Relaxed point defects in ZnSiP2 (P-4m2)

Each is one defect in a periodic cell, named by the atoms that it adds and removes. Nearby atoms may have rearranged, and its site needn't be the most stable one. Unless it was free, the lattice is the bulk crystal's, which may come from another functional.

One Zn vacancy (P32Si16Zn15, net moment 1.8 μB), relaxed in r2SCAN:
63
Lattice="0 0 10.9133 -7.439 -7.439 -5.4567 7.439 -7.439 5.4567" pbc="T T T"
P -5.562 -7.439 -1.379
Zn 0 -11.284 0.01
Zn -3.703 -7.439 0.01
Zn 0 -7.439 0.009
Zn -3.714 -3.714 -0.002
Zn 0 -3.594 0.01
P 0 -13.227 1.395
P -3.723 -9.3 1.404
P 0 -9.346 1.4
P -3.723 -5.578 1.404
P 0 -5.532 1.4
P 0 -1.651 1.395
Si -1.837 -13.038 2.734
Si 1.837 -13.038 2.734
Si -5.6 -9.276 2.718
Si -1.872 -9.311 2.726
Si 1.872 -9.311 2.726
Si -5.6 -5.602 2.718
Si -1.872 -5.567 2.726
Si 1.872 -5.567 2.726
Si -1.837 -1.84 2.734
Si 1.837 -1.84 2.734
P -1.861 -11.161 4.048
P 1.861 -11.161 4.048
P -1.861 -3.717 4.048
P 1.861 -3.717 4.048
P -5.793 -7.439 4.057
P -1.908 -7.439 4.052
P 1.908 -7.439 4.052
Zn 0 -11.141 5.442
Zn -3.847 -7.439 5.441
Zn 0 -7.439 5.442
Zn 3.847 -7.439 5.441
Zn 0 -3.737 5.442
Zn -3.725 -3.725 5.454
Zn 3.725 -3.725 5.454
Zn 0 0 5.454
P 0 -13.001 6.83
P 0 -1.877 6.83
P -3.735 -9.294 6.867
P 0 -9.294 6.861
P 3.735 -9.294 6.867
P -3.735 -5.584 6.867
P 0 -5.584 6.861
P 3.735 -5.584 6.867
Si -1.862 -9.301 8.183
Si 1.862 -9.301 8.183
Si -1.862 -5.577 8.183
Si 1.862 -5.577 8.183
P -1.856 -11.174 9.498
P 1.856 -11.174 9.498
P -1.856 -7.439 9.505
P 1.856 -7.439 9.505
P 5.562 -7.439 9.534
P -1.856 -3.704 9.498
P 1.856 -3.704 9.498
Zn 3.703 -7.439 10.924
Zn 3.714 -3.714 10.911
P 3.723 -9.3 12.317
P 3.723 -5.578 12.317
Si 5.6 -9.276 13.632
Si 5.6 -5.602 13.632
P 5.793 -7.439 14.971
